Relaxed surfaces of ZrScP (Pnma)

Miller indices refer to the conventional cell with roughly a = 7.2 Å, b = 3.9 Å, c = 8.5 Å. A slab's termination, or an adsorbate's site, needn't be the most stable one. Unless it was free, the lattice is the bulk crystal's, which may come from another functional.

A (112) slab (16 P, 16 Sc and 16 Zr atoms, net moment 6.1 μB), relaxed in r2SCAN:
48
Lattice="7.8783 0 0 3.6262 10.6911 0 0 0 24.2724" pbc="T T F"
Sc 6.317 4.369 7.384
P 4.564 2.304 7.573
P 3.629 10.437 7.801
Sc 3.137 7.828 7.983
Sc 5.838 9.017 8.086
Zr 2.075 1.566 8.162
Zr 8.226 6.741 8.37
Zr 8.668 10.212 8.452
Zr 3.402 4.568 8.736
P 8.624 3.939 8.838
P 5.547 6.439 8.771
Sc 6.945 1.904 8.866
P 2.904 0.01 10.104
Sc 4.425 2.209 10.215
P 9.582 8.356 10.218
Zr 3.866 10.207 10.543
Zr 6.449 4.701 10.728
Sc 9.311 5.719 10.805
Sc 3.995 7.029 10.779
Zr 6.908 8.047 10.926
Zr 1.535 2.549 11.142
P 3.792 4.466 11.414
Sc 8.847 10.521 11.527
P 6.785 1.978 11.553
Sc 2.657 0.17 12.746
P 4.719 8.713 12.719
P 7.713 6.225 12.859
Zr 9.969 8.142 13.13
Zr 4.596 2.644 13.346
Sc 7.51 3.662 13.494
Sc 2.194 4.972 13.468
Zr 5.055 5.99 13.544
Zr 7.638 0.484 13.73
P 1.923 2.335 14.055
Sc 7.079 8.482 14.057
P 8.6 10.681 14.168
P 2.881 6.752 15.434
Sc 4.56 8.787 15.407
P 5.957 4.252 15.502
Zr 8.102 6.123 15.537
Zr 2.836 0.479 15.821
Zr 3.278 3.95 15.902
Zr 9.429 9.125 16.11
Sc 5.667 1.674 16.186
Sc 8.368 2.863 16.29
P 7.875 0.254 16.471
P 6.94 8.387 16.7
Sc 5.187 6.322 16.888

A (101) slab (8 P, 8 Sc and 8 Zr atoms, net moment 3.2 μB), relaxed in r2SCAN:
24
Lattice="3.7794 0 0 0 10.8672 0 0 0 24.8424" pbc="T T F"
Sc 0.945 9.786 7.461
Sc 0.945 3.316 7.856
P 2.835 5.107 7.95
Zr 2.835 0.81 8.91
Zr 0.945 6.598 9.063
P 2.835 8.854 9.097
P 0.945 2.141 10.313
Zr 2.835 4.152 10.453
Zr 0.945 9.92 10.83
Sc 2.835 7.44 11.348
P 0.945 5.636 11.763
Sc 2.835 1.207 11.982
Sc 0.945 3.19 12.861
P 2.835 9.628 13.079
Sc 0.945 7.824 13.495
Zr 2.835 5.344 14.013
Zr 0.945 0.245 14.389
P 2.835 2.256 14.529
P 0.945 6.411 15.746
Zr 2.835 8.667 15.78
Zr 0.945 3.587 15.932
P 0.945 10.157 16.893
Sc 2.835 1.081 16.986
Sc 2.835 5.479 17.382

A (210) slab (20 P, 20 Sc and 20 Zr atoms, net moment 16.9 μB), relaxed in r2SCAN:
60
Lattice="8.3852 0 0 0 10.2431 0 0 0 26.4829" pbc="T T F"
P 1.066 0.391 7.588
P 3.126 5.513 7.588
Sc 3.682 0.037 7.875
Sc 0.511 5.159 7.875
Sc 7.907 2.432 8.024
Zr 2.714 2.874 7.956
Sc 4.671 7.554 8.024
Zr 1.478 7.995 7.956
Zr 5.494 4.637 8.723
Zr 7.084 9.758 8.723
P 5.446 1.875 8.763
P 7.132 6.997 8.763
P 1.124 3.274 10.025
P 3.069 8.395 10.025
Zr 1.38 0.523 10.274
Zr 2.812 5.645 10.274
Sc 4.675 0.087 10.683
Sc 3.694 2.737 10.656
Sc 7.902 5.209 10.683
Sc 0.499 7.859 10.656
Zr 7.013 2.274 11.123
Zr 5.565 7.396 11.123
P 5.417 4.649 11.375
P 7.161 9.77 11.375
P 3.016 0.924 12.598
P 1.177 6.046 12.598
Zr 1.369 3.306 12.802
Zr 2.824 8.427 12.802
Sc 0.494 0.392 13.191
Sc 3.699 5.514 13.191
Sc 4.686 2.853 13.292
Sc 7.892 7.975 13.292
Zr 7.017 5.062 13.681
Zr 5.561 10.183 13.681
P 7.209 2.321 13.885
P 5.369 7.443 13.885
P 2.968 3.718 15.108
P 1.224 8.84 15.108
Zr 2.82 0.971 15.36
Zr 1.372 6.093 15.36
Sc 7.886 0.508 15.827
Sc 0.483 3.158 15.8
Sc 4.692 5.63 15.827
Sc 3.71 8.28 15.8
Zr 5.573 2.723 16.209
Zr 7.005 7.844 16.209
P 7.261 5.094 16.458
P 5.316 10.215 16.458
P 1.253 1.37 17.72
P 2.94 6.492 17.72
Zr 2.891 3.73 17.76
Zr 1.301 8.852 17.76
Zr 6.907 0.372 18.527
Sc 3.715 0.813 18.459
Zr 5.671 5.493 18.527
Sc 0.478 5.935 18.459
Sc 7.875 3.208 18.607
Sc 4.703 8.33 18.607
P 5.259 2.855 18.895
P 7.319 7.976 18.895

A (001) slab (8 P, 8 Sc and 8 Zr atoms, net moment 0.7 μB), relaxed in r2SCAN:
24
Lattice="3.7794 0 0 0 6.9126 0 0 0 30.7936" pbc="T T F"
Sc 2.835 2.629 7.436
P 2.835 5.07 8.318
Zr 0.945 0.241 8.516
Zr 0.945 3.671 9.819
P 2.835 1.69 9.94
Sc 2.835 5.982 10.728
Sc 0.945 0.95 11.688
P 0.945 5.187 12.382
Zr 2.835 3.187 12.588
Zr 2.835 6.654 14.029
P 0.945 1.731 14.216
Sc 0.945 4.396 14.897
Sc 2.835 2.517 15.896
P 2.835 5.182 16.578
Zr 0.945 0.259 16.765
Zr 0.945 3.725 18.206
P 2.835 1.726 18.411
Sc 2.835 5.962 19.106
Sc 0.945 0.931 20.066
P 0.945 5.222 20.854
Zr 2.835 3.242 20.974
Zr 2.835 6.672 22.277
P 0.945 1.843 22.476
Sc 0.945 4.283 23.357

A (301) slab (20 P, 20 Sc and 20 Zr atoms, net moment 9.5 μB), relaxed in r2SCAN:
60
Lattice="3.7794 0 0 0 26.0881 0 0 0 25.6202" pbc="T T F"
P 0.945 26.046 7.674
Sc 0.945 7.823 7.848
Zr 2.835 17.309 7.993
Sc 2.835 12.354 8.099
Sc 0.945 20.014 8.083
P 0.945 10.403 8.257
Sc 2.835 24.329 8.315
Zr 0.945 4.686 8.422
Zr 2.835 1.656 8.53
P 2.835 21.678 8.809
P 2.835 6.646 9.213
Zr 0.945 14.94 9.191
P 0.945 17.888 9.764
Zr 2.835 9.356 9.93
Sc 0.945 25.816 10.254
P 0.945 2.385 10.399
Sc 0.945 11.953 10.394
Zr 0.945 22.486 10.52
Sc 2.835 4.292 10.597
Zr 2.835 19.69 10.708
P 2.835 13.715 10.848
Sc 2.835 16.389 10.962
Zr 0.945 6.859 11.175
P 2.835 24.444 11.414
P 0.945 9.74 11.911
Zr 2.835 1.251 12.218
Sc 0.945 17.79 12.513
P 0.945 20.437 12.583
Sc 0.945 3.823 12.693
Zr 0.945 14.431 12.722
Zr 2.835 11.657 12.898
Sc 2.835 22.265 12.927
P 2.835 5.651 13.037
Sc 2.835 8.298 13.107
Zr 0.945 24.837 13.402
P 2.835 16.348 13.709
P 0.945 1.644 14.207
Zr 2.835 19.229 14.445
Sc 0.945 9.699 14.659
P 0.945 12.373 14.772
Zr 0.945 6.398 14.913
Sc 0.945 21.796 15.024
Zr 2.835 3.602 15.101
Sc 2.835 14.135 15.226
P 2.835 23.703 15.222
Sc 2.835 0.272 15.367
Zr 0.945 16.732 15.691
P 2.835 8.2 15.857
Zr 2.835 11.148 16.429
P 0.945 19.442 16.407
P 0.945 4.41 16.811
Zr 0.945 24.432 17.09
Zr 2.835 21.402 17.198
Sc 0.945 1.759 17.306
P 2.835 15.685 17.363
Sc 2.835 6.074 17.538
Sc 0.945 13.734 17.522
Zr 0.945 8.779 17.627
Sc 2.835 18.265 17.772
P 2.835 0.042 17.946

A (100) slab (8 P, 8 Sc and 8 Zr atoms, net moment 1 μB), relaxed in r2SCAN with the first 9 atoms held:
24
Lattice="3.7794 0 0 0 8.3852 0 0 0 28.1502" pbc="T T F"
Sc 0.945 0.488 12.156
P 2.835 7.198 12.943
P 0.945 3.006 12.95
Sc 2.835 4.681 13.738
Zr 2.835 1.376 14.413
Zr 0.945 7.009 14.937
Sc 0.945 3.704 15.612
P 0.945 1.187 16.407
P 2.835 5.379 16.4
Zr 2.835 1.246 7.685
Zr 0.945 7.09 8.261
Sc 0.945 3.739 8.407
P 2.835 5.327 9.495
P 0.945 1.292 9.557
Sc 2.835 7.906 10.305
Zr 2.835 2.849 10.921
Zr 0.945 5.556 11.464
Sc 2.835 7.957 17.272
Zr 2.835 2.802 17.832
Zr 0.945 5.609 18.36
Sc 0.945 0.522 19.456
P 0.945 3.237 19.663
P 2.835 6.996 19.734
Sc 2.835 4.573 20.713

A (211) slab (20 P, 20 Sc and 20 Zr atoms, net moment 16.8 μB), relaxed in r2SCAN:
60
Lattice="9.1976 0 0 -3.1061 9.7608 0 0 0 26.8132" pbc="T T F"
Sc 6.875 1.493 7.505
P 1.343 5.71 8.292
Sc -0.752 7.226 8.278
Zr 5.442 8.639 8.325
Sc 2.375 0.317 8.399
P 6.255 5.915 8.373
P -0.016 1.524 8.776
Zr 2.366 3.295 8.807
Zr -0.833 4.128 8.752
P 4.672 1.471 8.881
Zr 2.171 8.615 9.042
Sc 3.765 6.097 9.285
Sc 5.426 3.788 9.742
Zr 7.012 1.204 10.575
P -0.097 8.307 10.634
P 4.547 8.274 10.748
Sc -2.354 9.614 10.833
Zr 0.869 5.73 10.969
Zr 6.81 6.53 11.009
Sc 0.81 2.671 11.101
P 3.179 3.949 11.249
P 7.634 3.906 11.274
Zr 3.719 1.244 11.387
Sc 2.193 8.459 12
Sc 3.889 6.206 12.32
Zr 5.458 3.639 12.991
P 1.492 0.97 13.133
P 6.044 0.961 13.153
Sc 8.361 2.246 13.317
Zr -0.694 8.149 13.371
Zr 5.232 8.94 13.442
Sc -0.717 5.082 13.496
P 1.601 6.367 13.66
P 6.153 6.358 13.681
Zr 2.187 3.689 13.822
Sc 3.756 1.123 14.493
Sc 2.345 8.63 14.814
Zr 3.926 6.084 15.426
P 0.011 3.423 15.539
P 4.466 3.379 15.564
Sc 6.835 4.658 15.712
Zr 0.835 0.798 15.804
Zr 6.775 1.598 15.844
Sc -2.305 7.475 15.98
P -0.009 8.815 16.065
Zr 0.633 6.124 16.238
P 4.636 8.782 16.18
Sc 2.219 3.54 17.071
Sc 3.879 1.231 17.528
Zr 2.368 8.474 17.771
P 2.973 5.857 17.932
Zr 5.278 4.033 18.006
P -1.537 5.804 18.037
Zr -0.72 3.201 18.062
P 1.39 1.413 18.44
Sc 5.269 7.011 18.414
Sc 8.396 0.102 18.535
P 6.301 1.618 18.522
Zr -0.904 8.45 18.488
Sc 0.77 5.835 19.308

A (104) slab (24 P, 24 Sc and 24 Zr atoms, net moment 7.5 μB), relaxed in r2SCAN:
72
Lattice="3.7794 0 0 0 28.8939 0 0 0 26.5607" pbc="T T F"
Sc 0.945 20.247 7.804
Zr 2.835 26.304 7.877
Sc 0.945 1.937 7.97
P 2.835 13.579 7.979
P 0.945 28.235 8.147
Sc 2.835 17.901 8.239
Zr 2.835 22.597 8.223
Sc 2.835 6.395 8.276
P 0.945 24.484 8.59
Zr 0.945 15.376 8.674
P 2.835 9.934 8.784
Zr 0.945 11.781 8.972
Zr 2.835 3.736 9.743
Sc 0.945 8.481 9.705
P 2.835 20.258 9.743
Zr 2.835 0.218 9.979
P 0.945 5.816 10.039
Sc 0.945 26.661 10.24
Sc 2.835 13.693 10.513
P 2.835 16.463 10.496
Sc 2.835 24.544 10.546
P 0.945 2.015 10.705
Zr 0.945 22.115 10.697
Zr 0.945 18.431 10.859
Zr 2.835 10.459 11.456
P 0.945 12.417 11.778
Zr 2.835 6.737 11.872
Sc 0.945 15.244 11.904
P 2.835 26.869 12.049
Sc 0.945 4.342 12.214
Sc 2.835 20.33 12.447
P 0.945 8.654 12.462
Sc 2.835 2.266 12.563
P 2.835 23.066 12.774
Zr 0.945 28.745 12.782
Zr 0.945 24.997 13.183
Zr 2.835 17.127 13.377
Zr 2.835 13.379 13.778
P 0.945 19.058 13.787
Sc 0.945 10.964 13.998
P 2.835 4.576 14.099
Sc 0.945 21.794 14.114
Sc 2.835 8.888 14.346
P 0.945 15.255 14.511
Zr 0.945 6.493 14.688
Sc 2.835 26.88 14.657
P 2.835 0.814 14.783
Zr 0.945 2.772 15.105
Zr 2.835 23.693 15.702
P 2.835 11.216 15.856
Zr 2.835 20.009 15.863
Sc 0.945 17.58 16.014
Sc 0.945 28.431 16.048
P 0.945 25.661 16.065
Sc 2.835 15.463 16.32
P 2.835 7.414 16.521
Zr 0.945 13.012 16.581
Zr 0.945 9.494 16.818
P 0.945 21.866 16.818
Sc 2.835 4.749 16.855
Zr 2.835 1.45 17.588
P 0.945 3.296 17.777
Zr 2.835 26.748 17.887
P 2.835 17.64 17.97
Sc 0.945 6.835 18.285
Zr 0.945 19.527 18.338
Sc 0.945 24.223 18.322
P 2.835 13.889 18.413
Sc 2.835 11.293 18.591
P 0.945 28.545 18.582
Zr 0.945 15.82 18.683
Sc 2.835 21.877 18.756

A (102) slab (12 P, 12 Sc and 12 Zr atoms, net moment 2.5 μB), relaxed in r2SCAN:
36
Lattice="3.7794 0 0 0 16.1693 0 0 0 25.9951" pbc="T T F"
P 2.835 14.449 7.858
P 2.835 2.027 7.974
Sc 0.945 12.759 8.309
Zr 0.945 0.062 8.482
Zr 0.945 3.61 9.084
Sc 0.945 8.604 9.13
Sc 2.835 6.133 9.198
Zr 2.835 10.777 10.125
Sc 2.835 1.579 10.473
Zr 2.835 14.402 10.535
P 0.945 12.462 11.022
P 2.835 4.229 11.116
P 2.835 8.12 11.073
P 0.945 0.038 11.332
Zr 0.945 6.071 11.828
Sc 0.945 2.727 12.277
Zr 0.945 9.719 12.41
Sc 2.835 12.144 12.879
Sc 0.945 14.284 13.116
Zr 2.835 0.54 13.585
Sc 2.835 7.532 13.718
Zr 2.835 4.188 14.167
P 2.835 10.221 14.663
P 0.945 2.139 14.922
P 0.945 6.029 14.879
P 2.835 13.966 14.973
Sc 0.945 8.68 15.522
Zr 0.945 12.026 15.46
Zr 0.945 15.651 15.87
Sc 0.945 4.126 16.797
Sc 2.835 1.655 16.866
Zr 2.835 6.649 16.911
Zr 2.835 10.196 17.513
Sc 2.835 13.669 17.686
P 0.945 8.232 18.021
P 0.945 11.979 18.137

A (010) slab (12 P, 12 Sc and 12 Zr atoms, net moment 0.7 μB), relaxed in r2SCAN:
36
Lattice="6.9126 0 0 0 8.3852 0 0 0 24.4486" pbc="T T F"
Sc 2.595 0.527 7.269
Sc 6.051 3.666 7.269
P 5.183 1.174 7.591
P 1.727 3.019 7.591
Zr 3.041 5.496 7.689
Zr 6.497 7.082 7.689
P 5.153 5.297 9.295
P 1.696 7.281 9.295
Zr 0.283 1.395 9.369
Zr 3.739 2.798 9.369
Sc 0.885 4.723 9.415
Sc 4.341 7.854 9.415
Sc 2.507 0.487 11.303
P 5.174 1.195 11.28
P 1.718 2.998 11.28
Sc 5.963 3.706 11.303
Zr 3.199 5.564 11.267
Zr 6.655 7.014 11.267
Sc 0.95 4.679 13.145
Sc 4.406 7.898 13.145
Zr 0.257 1.372 13.182
Zr 3.714 2.821 13.182
P 5.195 5.388 13.169
P 1.738 7.19 13.169
Sc 2.571 0.531 15.034
Sc 6.028 3.662 15.034
Zr 3.173 5.588 15.079
Zr 6.63 6.99 15.079
P 5.216 1.104 15.154
P 1.76 3.089 15.154
Zr 0.415 1.303 16.76
Zr 3.872 2.889 16.76
P 5.185 5.367 16.858
P 1.729 7.211 16.858
Sc 0.862 4.719 17.179
Sc 4.318 7.858 17.179

A (103) slab (16 P, 16 Sc and 16 Zr atoms, net moment 7.8 μB), relaxed in r2SCAN:
48
Lattice="3.7794 0 0 0 22.3689 0 0 0 24.463" pbc="T T F"
Sc 2.835 16.526 7.316
P 2.835 0.987 7.774
Sc 0.945 7.53 7.958
P 2.835 19.689 8.158
Sc 2.835 5.164 8.318
Zr 2.835 13.593 8.405
Zr 2.835 9.851 8.513
Zr 0.945 2.687 8.635
Zr 0.945 21.51 8.563
P 0.945 15.555 8.905
P 0.945 11.72 9.045
Sc 0.945 18.22 9.009
P 2.835 7.427 9.89
Sc 2.835 0.883 10.319
P 2.835 3.607 10.533
Zr 0.945 5.525 10.943
Zr 0.945 9.224 10.918
Sc 0.945 13.812 10.856
Zr 2.835 16.246 10.856
Zr 2.835 19.966 10.898
Sc 2.835 11.694 10.959
P 0.945 21.856 11.407
P 0.945 18.06 11.724
Sc 0.945 2.292 11.893
Sc 2.835 7.26 12.57
P 2.835 13.86 12.739
P 2.835 10.065 13.056
Zr 2.835 0.327 13.545
Zr 2.835 4.027 13.52
Sc 0.945 20.227 13.504
Zr 0.945 11.955 13.565
Zr 0.945 15.675 13.607
Sc 2.835 18.109 13.607
P 0.945 5.945 13.93
Sc 0.945 8.669 14.144
P 0.945 2.124 14.573
P 2.835 20.201 15.417
Sc 2.835 13.701 15.454
P 2.835 16.365 15.558
Zr 2.835 6.865 15.828
Zr 2.835 10.411 15.9
Zr 0.945 22.07 15.95
Sc 0.945 4.388 16.145
Zr 0.945 18.328 16.058
P 0.945 12.231 16.305
Sc 2.835 2.022 16.505
P 0.945 8.564 16.689
Sc 0.945 15.395 17.147

A (110) slab (16 P, 16 Sc and 16 Zr atoms, net moment 5.7 μB), relaxed in r2SCAN:
48
Lattice="7.8783 0 0 0 8.3852 0 0 0 28.0128" pbc="T T F"
Sc 7.212 7.939 7.78
Zr 6.681 2.841 7.854
P 4.089 3.184 8.213
P 7.596 5.359 8.275
Sc 4.417 0.554 8.396
Sc 2.11 4.593 9.141
Zr 5.109 5.533 9.065
Zr 1.524 1.373 9.329
P 2.924 7.077 9.818
P 6.785 1.142 9.879
Sc 7.538 3.691 10.379
Zr 0.222 6.992 10.568
Zr 4.658 2.811 10.836
Sc 5.177 7.906 11.107
P 2.01 3.063 11.48
P 5.915 5.405 11.586
Sc 2.651 0.488 11.845
Zr 3.237 5.554 12.171
Zr 7.656 1.374 12.484
Sc 0.365 4.678 12.847
P 5.002 1.178 13.176
P 1.073 7.182 13.162
Sc 5.702 3.694 13.595
Zr 6.282 7.012 13.899
Zr 2.816 2.82 14.114
Sc 3.396 7.886 14.418
P 4.096 5.37 14.836
P 0.147 2.99 14.851
Sc 0.854 0.486 15.166
Zr 1.442 5.567 15.529
Zr 5.861 1.362 15.842
Sc 6.447 4.68 16.168
P 3.183 1.212 16.427
P 7.088 7.256 16.533
Sc 3.921 3.713 16.906
Zr 4.44 7.003 17.177
Zr 0.997 2.8 17.445
Sc 1.56 7.884 17.634
P 2.313 5.335 18.134
P 6.174 2.885 18.195
Zr 7.574 5.566 18.684
Sc 6.988 0.401 18.872
Zr 3.989 1.34 18.948
Sc 4.681 4.746 19.617
P 1.502 1.166 19.738
P 5.009 7.377 19.8
Sc 1.886 3.746 20.233
Zr 2.417 7.033 20.159
